Relaxed point defects in ZrN4TiZn2 (Pc)

Each is one defect in a periodic cell, named by the atoms that it adds and removes. Nearby atoms may have rearranged, and its site needn't be the most stable one. Unless it was free, the lattice is the bulk crystal's, which may come from another functional.

Ti in place of one N atom (N63Ti17Zn32Zr16, charge +2, atomic moments summing to 0.8 μB), loosely relaxed in r2SCAN:
128
Lattice="-10.4989 -6.528 0.0046 10.4989 -6.528 -0.0046 -0.0246 -6.528 11.3288" pbc="T T T"
Zr 0.004 -10.567 0.013
Zr 0.033 -4.07 0.026
Zn 5.343 -5.93 0.671
N 3.414 -5.736 0.845
Ti -4.903 -8.967 0.935
N -1.283 -8.878 0.91
N -6.97 -5.771 0.912
Zn -4.926 -5.727 0.895
N -1.331 -5.723 0.942
N -1.257 -2.535 0.927
N -6.825 -8.904 1.009
N 3.689 -8.902 1.011
Ti 5.616 -8.902 0.967
N -1.531 -12.164 1.071
N -4.284 -7.425 1.81
N -4.214 -10.607 1.91
N 0.954 -10.624 1.898
Zn 2.975 -10.608 1.901
N -9.477 -7.329 1.889
Ti -7.512 -7.326 1.888
Zn -2.362 -7.27 1.914
N 1.081 -7.336 1.89
Ti 3.046 -7.318 1.882
Zn -2.379 -4.269 1.904
N 0.997 -4.096 1.908
Zn 2.996 -4.063 1.904
N -4.312 -3.989 1.905
Zn -2.303 -10.124 1.956
Zn 7.918 -8.187 2.059
Ti 7.214 -5.909 2.274
Zr -0.089 -12.225 2.799
Zr 0.015 -5.698 2.839
Zr 0.076 -2.482 2.846
Zr 0.119 -8.974 2.872
Zn 5.506 -7.484 3.685
N -6.978 -7.271 3.732
Zn -4.926 -7.325 3.731
N -1.384 -13.887 3.766
N -6.841 -10.665 3.846
N 3.644 -10.667 3.837
Ti -4.939 -10.557 3.758
N -1.347 -10.558 3.78
Ti 5.571 -10.639 3.777
N -1.331 -7.335 3.781
N 3.52 -7.273 3.765
N -1.335 -4.091 3.766
N -4.134 -12.237 4.143
N -4.299 -5.651 4.638
N 1.005 -12.232 4.706
Ti 2.969 -12.242 4.709
Zn -7.516 -8.954 4.746
Zn -2.361 -8.933 4.738
Zn -2.377 -5.719 4.737
N 1.037 -5.707 4.735
Ti 2.983 -5.711 4.727
N 6.172 -9.06 4.758
N -9.531 -8.977 4.752
N -4.311 -9.031 4.751
N 0.983 -8.958 4.765
Zn 2.989 -8.973 4.758
Zn 8.127 -9.009 4.761
Zn -2.354 -12.245 4.886
Zr -0.013 -13.898 5.635
Zr 0.011 -10.578 5.666
Zr -0.037 -7.353 5.672
Zr -0.006 -4.065 5.691
N -1.346 -15.512 6.608
N -6.965 -12.296 6.572
N 3.506 -12.305 6.554
Zn 5.565 -12.253 6.557
N -1.393 -12.237 6.623
Ti -4.935 -8.962 6.612
N -1.349 -8.958 6.618
Ti 5.558 -8.971 6.613
N -1.37 -5.716 6.627
N -6.861 -8.918 6.675
N 3.632 -8.905 6.689
Zn -4.998 -12.259 6.829
N -4.299 -13.95 7.481
N 1.011 -13.874 7.537
Ti 2.973 -13.864 7.536
Zn 2.945 -10.615 7.549
N -4.316 -7.422 7.464
Zn -2.381 -13.902 7.569
N -9.563 -10.623 7.583
Zn -7.554 -10.601 7.582
N -4.332 -10.555 7.591
Zn -2.383 -10.577 7.563
N 0.929 -10.605 7.561
N 6.16 -10.551 7.567
Zn 8.104 -10.631 7.56
Zn -2.399 -7.327 7.59
N 1.013 -7.338 7.566
Ti 2.963 -7.334 7.562
Zr -0.002 -15.521 8.511
Zr -0.058 -12.22 8.474
Zr -0.018 -9.002 8.511
Zr -0.068 -5.687 8.511
Zn -4.939 -13.861 9.425
N -1.37 -13.865 9.438
Zn 5.54 -13.881 9.355
N -6.994 -13.784 9.408
N 3.494 -13.803 9.384
N -1.363 -10.602 9.435
Ti 5.535 -10.595 9.415
N -1.371 -17.135 9.458
N -6.866 -10.664 9.516
Ti -4.938 -10.602 9.477
N 3.61 -10.633 9.473
N -1.4 -7.329 9.495
N 6.138 -12.169 10.228
Zn -2.391 -15.476 10.331
N -4.318 -12.157 10.311
N 0.997 -12.23 10.342
Ti 2.935 -12.22 10.316
N -4.334 -15.549 10.425
N 0.945 -15.506 10.401
Zn 2.964 -15.482 10.405
N -9.513 -12.234 10.417
Ti -7.543 -12.234 10.398
Zn -2.393 -12.24 10.366
Zn -2.395 -8.98 10.387
N 0.935 -8.949 10.408
Zn 2.955 -8.948 10.4
Zn 8.051 -12.238 10.488
N -4.348 -9.007 10.46
Zr -0.018 -13.883 11.319
Zr -0.058 -7.391 11.311

Ti in place of one N atom (N63Ti17Zn32Zr16, charge +4, atomic moments summing to 0.7 μB), loosely relaxed in r2SCAN:
128
Lattice="-10.4989 -6.528 0.0046 10.4989 -6.528 -0.0046 -0.0246 -6.528 11.3288" pbc="T T T"
N -1.293 -8.924 0.879
N -6.963 -5.799 0.891
N 3.578 -5.799 0.916
Zn 5.589 -5.765 0.932
Zn -4.917 -5.745 0.877
N -1.347 -5.702 0.931
N -1.323 -2.443 0.899
N -6.805 -8.963 1.002
Ti -4.892 -9.009 0.952
Ti 5.612 -8.965 0.971
N 3.679 -8.917 1.006
N -1.432 -12.251 1.064
Zn 7.873 -7.503 1.407
Zn -2.361 -10.407 1.498
N -9.42 -7.377 1.844
N -4.313 -7.449 1.791
Zn -2.38 -4.084 1.842
N 1.003 -10.579 1.856
Zn 3.026 -10.619 1.89
Ti -7.452 -7.37 1.873
Ti 3.029 -7.354 1.893
Zn -2.389 -7.288 1.868
N 1.043 -7.342 1.877
N 0.958 -4.068 1.89
Zn 2.968 -4.114 1.898
N -4.332 -4.02 1.887
N -4.223 -10.651 1.988
Zr 0.22 -12.23 2.77
Zr 0.017 -8.968 2.805
Zr -0.031 -5.689 2.787
Zr -0.017 -2.474 2.807
Ti -2.585 -12.232 3.297
N -1.441 -13.747 3.739
N -1.423 -10.709 3.662
N -1.383 -7.36 3.745
Zn 5.484 -7.395 3.665
N -6.984 -7.276 3.732
Zn -4.932 -7.316 3.716
N -1.371 -4.051 3.735
N 3.644 -10.668 3.838
Ti -4.972 -10.565 3.788
Ti 5.563 -10.626 3.758
N 3.506 -7.269 3.778
N -6.867 -10.669 3.853
N -4.135 -12.224 4.427
N -4.32 -5.635 4.629
N 1.034 -12.229 4.729
Ti 3.007 -12.246 4.728
Zn -7.565 -8.95 4.742
N -4.354 -9.036 4.741
Zn -2.409 -8.97 4.669
N 0.908 -8.995 4.7
Zn 2.932 -8.985 4.736
N 6.156 -9.001 4.703
Zn 8.106 -8.991 4.67
N -9.594 -8.934 4.709
Zn -2.398 -5.711 4.691
N 0.99 -5.707 4.696
Ti 2.928 -5.712 4.718
Zr -0.064 -13.867 5.644
Zr -0.07 -7.374 5.615
Zr -0.027 -4.049 5.646
Zr -0.059 -10.6 5.665
Zn -3.079 -12.684 5.958
N -1.374 -15.5 6.588
N -7.079 -12.303 6.588
N 3.522 -12.3 6.572
Zn 5.572 -12.234 6.555
N -1.389 -8.986 6.566
Ti 5.563 -8.961 6.566
Ti -4.949 -8.934 6.618
N -1.383 -5.716 6.587
N -1.36 -12.233 6.693
N -6.872 -8.906 6.669
N 3.651 -8.92 6.657
Zn -5.235 -12.169 7.047
N -4.231 -13.859 7.359
N 1.016 -13.868 7.518
Ti 2.984 -13.852 7.547
Zn 8.111 -10.652 7.509
N -9.567 -10.623 7.531
N 0.93 -10.611 7.518
N -4.329 -7.399 7.48
N 0.989 -7.36 7.516
Ti 2.922 -7.376 7.544
Zn -2.405 -7.342 7.519
Zn -7.579 -10.564 7.593
Zn 2.956 -10.623 7.565
N -4.335 -10.525 7.611
Zn -2.379 -10.539 7.61
N 6.169 -10.515 7.563
Zn -2.373 -14.162 7.828
Zr -0.052 -5.701 8.45
Zr 0.054 -15.536 8.484
Zr -0.015 -12.218 8.468
Zr -0.01 -8.999 8.486
N -1.338 -17.139 9.431
Zn -4.935 -13.871 9.436
N -6.97 -13.821 9.366
N 3.512 -13.796 9.397
Zn 5.558 -13.839 9.395
N -1.351 -10.596 9.436
Ti 5.573 -10.627 9.433
N -1.376 -7.335 9.435
N -1.345 -13.876 9.481
N -6.855 -10.672 9.505
N 3.652 -10.674 9.49
Ti -4.931 -10.583 9.498
Zn -2.376 -15.503 10.346
N -4.315 -12.169 10.288
Zn 8.106 -12.237 10.325
Zn -2.394 -8.979 10.316
N -4.326 -15.56 10.411
N 0.981 -15.502 10.369
Zn 2.997 -15.487 10.405
Ti -7.506 -12.26 10.369
N -9.471 -12.242 10.359
Zn -2.39 -12.218 10.391
N 1.041 -12.224 10.374
Ti 3.002 -12.247 10.382
N 6.18 -12.169 10.353
N 0.956 -8.958 10.363
Zn 2.98 -8.984 10.391
N -4.342 -8.993 10.454
Zr 0.057 -17.104 11.28
Zr -0.011 -13.878 11.293
Zr 0.003 -10.587 11.314
Zr -0.021 -7.377 11.278

Ti in place of one N atom (N63Ti17Zn32Zr16, charge +6, atomic moments summing to 0.6 μB), loosely relaxed in r2SCAN:
128
Lattice="-10.4989 -6.528 0.0046 10.4989 -6.528 -0.0046 -0.0246 -6.528 11.3288" pbc="T T T"
Zn 5.504 -5.522 0.802
Ti 5.625 -9.001 0.93
N -1.295 -8.923 0.872
N -6.961 -5.791 0.888
Zn -4.922 -5.753 0.867
N 3.572 -5.816 0.936
N -1.349 -5.716 0.915
N -1.337 -2.475 0.889
N -6.795 -8.968 1.004
Ti -4.887 -8.986 0.952
N 3.75 -8.901 1.022
N -1.481 -12.246 1.076
Zn -2.364 -10.395 1.464
Zn 8.135 -7.513 1.591
N -9.416 -7.387 1.834
N -4.317 -7.435 1.797
Zn -2.373 -4.126 1.838
N 1.001 -10.58 1.852
Zn 3.025 -10.624 1.894
Ti -7.446 -7.368 1.868
Ti 2.967 -7.353 1.887
Zn -2.395 -7.292 1.865
N 1.03 -7.349 1.867
N 0.958 -4.087 1.876
Zn 2.956 -4.102 1.906
N -4.323 -4.018 1.866
N -4.206 -10.651 2.005
Zr 0.231 -12.239 2.758
Zr 0.009 -8.973 2.807
Zr -0.055 -5.692 2.791
Zr 0.025 -2.5 2.805
Ti -2.567 -12.142 3.317
N -1.492 -13.749 3.645
N -1.403 -10.683 3.678
N -1.387 -7.359 3.74
N -6.989 -7.274 3.728
Zn -4.943 -7.311 3.722
N 3.51 -7.272 3.73
N -1.369 -4.066 3.724
N 3.644 -10.668 3.834
Ti 5.557 -10.635 3.75
Ti -5.002 -10.544 3.797
N -6.89 -10.662 3.862
Zn 5.42 -7.36 4.021
N -4.129 -12.188 4.444
N -4.328 -5.633 4.63
N 1.026 -12.239 4.712
Ti 3.003 -12.25 4.728
N -4.365 -9.03 4.742
N 0.906 -8.994 4.694
Zn 2.913 -9.001 4.733
N 6.167 -9.026 4.722
Zn 8.113 -9.036 4.672
N -9.602 -8.934 4.706
Zn -2.424 -8.932 4.692
Zn -2.409 -5.72 4.703
N 0.987 -5.709 4.686
Ti 2.907 -5.704 4.711
Zn -7.577 -8.931 4.751
Zr -0.07 -7.376 5.617
Zr -0.028 -4.053 5.648
Zr -0.068 -13.866 5.659
Zr -0.043 -10.606 5.668
Zn -3.099 -12.636 5.998
N -1.375 -15.505 6.576
N -7.086 -12.306 6.568
N 3.522 -12.305 6.57
Zn 5.567 -12.251 6.557
N -1.383 -8.984 6.567
Ti 5.563 -8.985 6.59
Ti -4.955 -8.938 6.624
N 3.654 -8.924 6.648
N -1.381 -5.722 6.585
N -1.354 -12.234 6.672
N -6.875 -8.904 6.67
Zn -5.26 -12.166 7.097
N -4.244 -13.861 7.353
N 1.008 -13.872 7.499
Ti 2.979 -13.852 7.542
Zn 8.118 -10.666 7.517
N -9.566 -10.624 7.524
N 0.937 -10.616 7.516
N -4.327 -7.409 7.485
N 0.988 -7.367 7.511
Ti 2.918 -7.382 7.536
Zn -2.406 -7.339 7.53
Zn -7.585 -10.56 7.587
Zn 2.961 -10.628 7.562
N -4.331 -10.53 7.618
Zn -2.374 -10.528 7.609
N 6.177 -10.535 7.565
Zn -2.386 -14.185 7.813
Zr -0.047 -5.703 8.439
Zr 0.056 -15.542 8.481
Zr -0.024 -12.219 8.461
Zr -0.006 -9.007 8.474
N -1.33 -17.141 9.433
Zn -4.938 -13.876 9.435
N -6.972 -13.823 9.359
N 3.509 -13.796 9.399
Zn 5.549 -13.839 9.384
N -1.349 -10.604 9.429
Ti 5.57 -10.624 9.418
N -1.365 -7.336 9.442
N -1.35 -13.886 9.464
N -6.845 -10.667 9.502
N 3.651 -10.688 9.496
Ti -4.924 -10.585 9.494
Zn -2.378 -15.51 10.332
N -4.32 -12.171 10.28
N 6.192 -12.175 10.327
Zn 8.115 -12.249 10.327
Zn -2.369 -8.975 10.312
N -4.328 -15.564 10.411
N 0.993 -15.5 10.367
Zn 3.004 -15.484 10.398
Ti -7.497 -12.259 10.364
Ti 2.98 -12.256 10.375
N -9.466 -12.241 10.358
Zn -2.394 -12.231 10.371
N 1.032 -12.235 10.364
N 0.969 -8.977 10.361
Zn 2.993 -8.987 10.389
N -4.317 -8.988 10.471
Zr 0.034 -7.391 11.237
Zr 0.069 -17.085 11.267
Zr -0.034 -13.884 11.28
Zr -0.005 -10.603 11.303

Ti in place of one N atom (N63Ti17Zn32Zr16, charge -2, atomic moments summing to 0.9 μB), loosely relaxed in r2SCAN:
128
Lattice="-10.4989 -6.528 0.0046 10.4989 -6.528 -0.0046 -0.0246 -6.528 11.3288" pbc="T T T"
Zr 0.009 -10.632 0.036
Zr 0.128 -4.025 0.018
Zr -0.095 -0.819 0.015
Zn 5.52 -5.948 0.8
N -1.261 -2.658 0.825
N -1.287 -8.866 0.93
N -6.985 -5.799 0.926
Zn -4.934 -5.756 0.901
N 3.504 -5.733 0.865
N -1.413 -12.037 0.988
Ti -4.904 -9.007 0.972
N -6.828 -8.914 1.012
N 3.625 -8.919 1.01
Ti 5.564 -8.907 0.995
N -1.317 -5.722 0.959
Zn 7.865 -8.048 1.464
Zn -2.333 -10.23 1.838
N -4.277 -7.451 1.825
N -4.24 -10.653 1.924
N 0.961 -10.602 1.911
Zn 2.964 -10.622 1.905
N -9.509 -7.346 1.886
Ti -7.55 -7.347 1.897
Zn -2.357 -7.28 1.916
N 1.088 -7.314 1.898
Ti 3.106 -7.313 1.905
Zn -2.417 -4.219 1.881
N -4.362 -4.053 1.92
N 0.99 -4.063 1.947
Zn 2.995 -4.077 1.907
Ti -3.115 -12.556 2.584
Zr -0.144 -12.23 2.812
Zr 0.094 -8.971 2.842
Zr 0.008 -5.682 2.821
Zr -0.072 -2.445 2.831
Zn 5.482 -7.511 3.593
N -6.992 -7.289 3.74
Zn -4.938 -7.344 3.736
N -6.847 -10.67 3.843
N 3.63 -10.667 3.848
Ti -4.934 -10.61 3.774
N -1.405 -10.563 3.785
Ti 5.563 -10.638 3.781
N -1.357 -7.316 3.793
N 3.481 -7.275 3.824
N -1.387 -4.054 3.762
N -1.405 -13.76 3.898
N -4.228 -12.243 4.492
N -4.321 -5.666 4.649
N 1.03 -12.211 4.733
Ti 2.969 -12.247 4.715
N -9.56 -8.974 4.719
Zn -7.552 -8.975 4.739
Zn -2.377 -8.938 4.716
Zn 8.084 -8.905 4.683
Zn -2.396 -5.685 4.721
N 1.009 -5.686 4.74
Ti 2.962 -5.705 4.74
N 6.15 -9.077 4.793
N -4.329 -9.041 4.755
Zn 2.968 -8.98 4.778
N 0.957 -8.944 4.755
Zn -2.377 -12.178 5.039
Zr -0.031 -13.88 5.617
Zr 0.013 -10.564 5.669
Zr -0.059 -7.332 5.659
Zr -0.034 -4.036 5.679
Zn -4.927 -12.284 6.537
N -1.356 -15.491 6.604
N -6.962 -12.306 6.578
N 3.516 -12.313 6.565
Zn 5.571 -12.26 6.572
Ti -4.938 -8.982 6.611
N -1.355 -8.952 6.606
Ti 5.557 -8.965 6.628
N -1.396 -5.701 6.623
N -1.36 -12.204 6.695
N -6.868 -8.934 6.669
N 3.627 -8.913 6.702
N -4.295 -13.937 7.479
N 1.033 -13.87 7.55
Ti 2.979 -13.876 7.544
Zn 8.109 -10.593 7.543
N -4.319 -7.437 7.471
N 1.017 -7.312 7.549
Zn -2.376 -13.895 7.6
N -9.562 -10.614 7.564
Zn -7.547 -10.626 7.581
N -4.331 -10.583 7.557
Zn -2.379 -10.564 7.582
N 0.952 -10.593 7.558
Zn 2.961 -10.628 7.564
N 6.165 -10.554 7.577
Zn -2.401 -7.324 7.573
Ti 2.972 -7.33 7.567
Zr 0.008 -15.51 8.524
Zr -0.026 -12.215 8.479
Zr 0.01 -8.969 8.517
Zr -0.066 -5.676 8.502
N -1.368 -17.114 9.428
Zn 5.559 -13.902 9.387
N -6.965 -13.787 9.404
Zn -4.916 -13.848 9.415
N 3.512 -13.817 9.386
Ti -4.937 -10.644 9.446
N -1.328 -10.606 9.421
Ti 5.558 -10.597 9.432
N -1.362 -13.859 9.45
N -6.865 -10.677 9.509
N 3.634 -10.641 9.484
N -1.421 -7.336 9.471
N 6.141 -12.17 10.229
N -4.284 -12.173 10.327
N 1.051 -12.249 10.349
Zn -2.426 -9.043 10.27
N -4.322 -15.548 10.446
Zn -2.375 -15.466 10.355
N 0.951 -15.493 10.384
Zn 2.954 -15.502 10.405
N -9.475 -12.246 10.371
Ti -7.54 -12.246 10.401
Zn -2.354 -12.223 10.414
Ti 2.995 -12.233 10.352
N -4.375 -9.068 10.426
N 0.976 -8.917 10.363
Zn 2.981 -8.943 10.396
Zn 8.059 -12.209 10.46
Zr 0.014 -13.889 11.317

Ti in place of one Zn atom (N64Ti17Zn31Zr16, charge +2), loosely relaxed in r2SCAN:
128
Lattice="-10.4989 -6.528 0.0046 10.4989 -6.528 -0.0046 -0.0246 -6.528 11.3288" pbc="T T T"
Zr 0.007 -10.588 0
N -1.369 -12.247 0.949
N -1.334 -8.974 0.934
Ti 5.581 -8.99 0.942
N -6.974 -5.784 0.911
N 3.523 -5.8 0.927
Zn -4.923 -5.746 0.894
N -1.355 -5.717 0.943
Zn 5.567 -5.693 0.915
N -1.363 -2.44 0.933
Ti -4.916 -8.96 0.96
N -6.848 -8.921 1.019
N 3.67 -8.917 0.999
N -4.305 -7.416 1.828
Zn -2.367 -10.609 1.868
N 0.956 -10.613 1.892
Zn 2.969 -10.632 1.903
N -9.465 -7.35 1.883
N 1.053 -7.351 1.883
Ti 2.99 -7.351 1.872
N 6.171 -7.408 1.934
Ti -7.506 -7.341 1.896
Zn -2.381 -7.346 1.88
Zn 8.143 -7.341 1.872
Zn -2.375 -4.092 1.859
N 0.95 -4.088 1.891
Zn 2.958 -4.081 1.905
N -4.332 -4.031 1.912
N -4.32 -10.555 1.954
Zr -0.016 -12.224 2.807
Zr 0.002 -9.002 2.84
Zr -0.038 -5.693 2.804
Zr 0.003 -2.471 2.835
N -6.973 -7.274 3.748
Zn -4.921 -7.33 3.748
N -1.373 -13.871 3.778
N 3.662 -10.668 3.835
Ti -4.922 -10.59 3.784
N -1.352 -10.612 3.77
Ti 5.577 -10.642 3.769
N -1.353 -7.342 3.775
N 3.659 -7.276 3.751
Ti 5.6 -7.34 3.763
N -1.357 -4.084 3.762
N -6.838 -10.659 3.855
N -4.311 -12.25 4.617
Ti 2.989 -12.25 4.725
Zn -2.349 -12.232 4.73
N 1.033 -12.237 4.709
N -9.55 -8.975 4.726
Zn -2.371 -8.965 4.704
N 0.976 -8.967 4.72
N 6.167 -8.964 4.725
Zn 8.148 -8.989 4.714
Zn -2.38 -5.723 4.72
N 1.048 -5.708 4.7
Ti 2.984 -5.689 4.735
N -4.306 -5.629 4.658
N -4.319 -9.041 4.756
Zn 2.974 -9.004 4.771
Zn -7.536 -8.948 4.754
Zr -0.022 -13.893 5.643
Zr -0.029 -7.369 5.644
Zr 0.011 -10.584 5.675
Zr 0.001 -4.064 5.678
N -1.357 -15.509 6.593
N -6.983 -12.292 6.561
Zn -4.936 -12.251 6.628
N 3.516 -12.31 6.572
Zn 5.57 -12.259 6.585
N -1.376 -12.244 6.605
Ti -4.93 -8.962 6.626
N -1.339 -8.972 6.589
N -1.36 -5.721 6.604
Ti 5.571 -8.978 6.652
N -6.859 -8.911 6.68
N 3.65 -8.917 6.69
N -4.319 -13.955 7.488
N 1.017 -13.879 7.542
Zn -2.381 -10.608 7.534
Zn 8.119 -10.627 7.539
N -4.314 -7.42 7.494
Zn -2.39 -7.347 7.549
N 1.03 -7.349 7.542
Zn -2.39 -13.879 7.555
Ti 2.977 -13.865 7.556
N -9.554 -10.613 7.559
Zn -7.542 -10.599 7.583
N -4.33 -10.562 7.581
N 0.95 -10.617 7.556
Zn 2.965 -10.63 7.584
N 6.173 -10.561 7.598
Ti 2.979 -7.334 7.56
Zr -0.011 -15.531 8.508
Zr -0.039 -12.219 8.476
Zr -0.005 -9.004 8.505
Zr -0.038 -5.692 8.477
N -1.358 -17.142 9.43
Zn -4.937 -13.871 9.425
N -1.373 -13.871 9.44
Zn 5.562 -13.857 9.411
N -6.994 -13.804 9.405
N 3.505 -13.799 9.408
N -1.36 -10.609 9.425
N -1.37 -7.342 9.436
N -6.862 -10.666 9.51
N 3.636 -10.672 9.518
Ti -4.931 -10.619 9.45
Ti 5.568 -10.629 9.464
N -4.325 -12.168 10.307
N 6.172 -12.179 10.348
N -4.337 -15.565 10.433
Zn -2.393 -15.501 10.366
N 0.937 -15.5 10.392
Zn 2.948 -15.494 10.384
N -9.483 -12.238 10.381
Ti -7.526 -12.243 10.389
Zn -2.402 -12.243 10.375
N 1.015 -12.233 10.376
Ti 2.969 -12.247 10.386
Zn 8.099 -12.245 10.374
N -4.336 -9.026 10.446
Zn -2.387 -8.97 10.356
N 0.936 -8.972 10.392
Zn 2.953 -8.966 10.407
Zr -0.05 -13.893 11.298
Zr -0.023 -10.587 11.327
Zr -0.041 -7.366 11.3

Ti in place of one Zn atom (N64Ti17Zn31Zr16, charge +1, atomic moments summing to 0.8 μB), loosely relaxed in r2SCAN:
128
Lattice="-10.4989 -6.528 0.0046 10.4989 -6.528 -0.0046 -0.0246 -6.528 11.3288" pbc="T T T"
Zr 0.01 -10.588 0.002
Zr 0.003 -4.058 0.001
N -1.361 -12.244 0.946
N -1.338 -8.976 0.931
N -6.973 -5.786 0.913
N 3.532 -5.795 0.923
Zn -4.92 -5.74 0.902
N -1.354 -5.714 0.94
Zn 5.575 -5.698 0.916
N -1.354 -2.44 0.935
Ti -4.916 -8.962 0.96
Ti 5.571 -8.979 0.952
N -6.848 -8.921 1.018
N 3.662 -8.928 0.999
N -4.302 -7.417 1.828
N -4.317 -10.553 1.943
Zn -2.368 -10.612 1.87
N 0.956 -10.617 1.891
Zn 2.97 -10.63 1.903
N -9.462 -7.352 1.881
N 1.059 -7.358 1.868
N 6.201 -7.404 1.915
Ti -7.505 -7.342 1.896
Zn -2.378 -7.342 1.881
Ti 2.999 -7.347 1.89
Zn 8.151 -7.338 1.871
Zn -2.371 -4.092 1.864
N 0.956 -4.085 1.883
Zn 2.967 -4.089 1.908
N -4.326 -4.034 1.918
Zr -0.014 -12.226 2.806
Zr 0 -8.996 2.839
Zr -0.014 -5.7 2.807
Zr 0.008 -2.474 2.838
N -6.972 -7.27 3.748
Zn -4.919 -7.332 3.749
N -1.368 -13.871 3.778
N 3.66 -10.667 3.839
Ti -4.924 -10.594 3.785
N -1.356 -10.618 3.769
Ti 5.58 -10.646 3.768
N -1.351 -7.345 3.776
N 3.639 -7.278 3.784
Ti 5.581 -7.345 3.752
N -1.355 -4.08 3.762
N -6.832 -10.65 3.851
N -4.313 -12.251 4.612
Zn -2.357 -12.238 4.724
N 1.035 -12.236 4.709
Ti 2.99 -12.247 4.726
N -9.545 -8.974 4.727
Zn -2.368 -8.965 4.707
N 0.971 -8.977 4.716
N 6.168 -8.974 4.72
Zn 8.143 -8.985 4.705
Zn -2.375 -5.726 4.717
N 1.038 -5.705 4.707
Ti 2.981 -5.69 4.741
N -4.301 -5.635 4.662
N -4.317 -9.036 4.761
Zn 2.97 -8.993 4.779
Zn -7.531 -8.95 4.751
Zr -0.023 -13.895 5.637
Zr -0.011 -7.361 5.641
Zr 0.002 -10.585 5.672
Zr -0.006 -4.066 5.674
N -1.363 -15.505 6.589
N -6.985 -12.289 6.581
N 3.517 -12.31 6.575
Zn 5.572 -12.258 6.586
Zn -4.941 -12.249 6.614
N -1.382 -12.248 6.601
Ti -4.928 -8.962 6.627
N -1.342 -8.978 6.592
Ti 5.569 -8.976 6.642
N -1.365 -5.718 6.607
N -6.858 -8.908 6.681
N 3.65 -8.921 6.695
N -4.323 -13.953 7.485
Zn -2.393 -13.878 7.549
N 1.016 -13.879 7.541
Zn -2.383 -10.613 7.531
Zn 8.117 -10.62 7.535
N -4.313 -7.42 7.496
Zn -2.387 -7.348 7.544
N 1.022 -7.349 7.549
Ti 2.976 -13.864 7.559
N -9.555 -10.611 7.557
Zn -7.544 -10.598 7.585
N -4.331 -10.563 7.582
N 0.948 -10.616 7.555
Zn 2.962 -10.63 7.588
N 6.17 -10.559 7.596
Ti 2.973 -7.332 7.557
Zr -0.013 -15.531 8.506
Zr -0.043 -12.218 8.471
Zr -0.012 -9.003 8.504
Zr -0.041 -5.688 8.474
N -1.362 -17.14 9.427
Zn -4.939 -13.868 9.423
N -1.38 -13.87 9.433
Zn 5.562 -13.861 9.414
N -6.993 -13.802 9.408
N 3.505 -13.8 9.41
N -1.364 -10.611 9.423
N -1.374 -7.342 9.439
N -6.862 -10.664 9.511
N 3.634 -10.672 9.52
Ti -4.933 -10.617 9.455
Ti 5.566 -10.627 9.463
N -4.326 -12.169 10.311
N 6.174 -12.177 10.341
N -4.337 -15.563 10.43
Zn -2.392 -15.5 10.364
N 0.934 -15.502 10.386
Zn 2.945 -15.495 10.395
N -9.483 -12.238 10.377
Ti -7.525 -12.243 10.389
Zn -2.403 -12.244 10.376
N 1.012 -12.236 10.373
Ti 2.967 -12.248 10.393
Zn 8.101 -12.245 10.374
N -4.336 -9.026 10.446
Zn -2.389 -8.971 10.362
N 0.936 -8.97 10.388
Zn 2.952 -8.965 10.406
Zr -0.053 -13.896 11.306
Zr -0.038 -7.366 11.302
